Relaxed structures from a DFT study of gaseous WBr; name: tungsten monobromide

They can include metastable forms and fragments. An ion may have rearranged or come apart. Learned potentials proposed many of the starting structures.

The neutral form of WBr (1 Br and 1 W atoms, sextet), relaxed in ωB97X-D3(BJ):
2
pbc="F F F"
W 1.194 0.039 0.185
Br -1.194 -0.039 -0.185

The cation of WBr (1 Br and 1 W atoms, charge +1, quintet), relaxed in ωB97X-D3(BJ):
2
pbc="F F F"
W 1.139 0.033 0.14
Br -1.139 -0.033 -0.14

The anion of WBr (1 Br and 1 W atoms, charge -1, quintet), relaxed in ωB97X-D3(BJ):
2
pbc="F F F"
W 1.248 0.037 0.153
Br -1.248 -0.037 -0.153
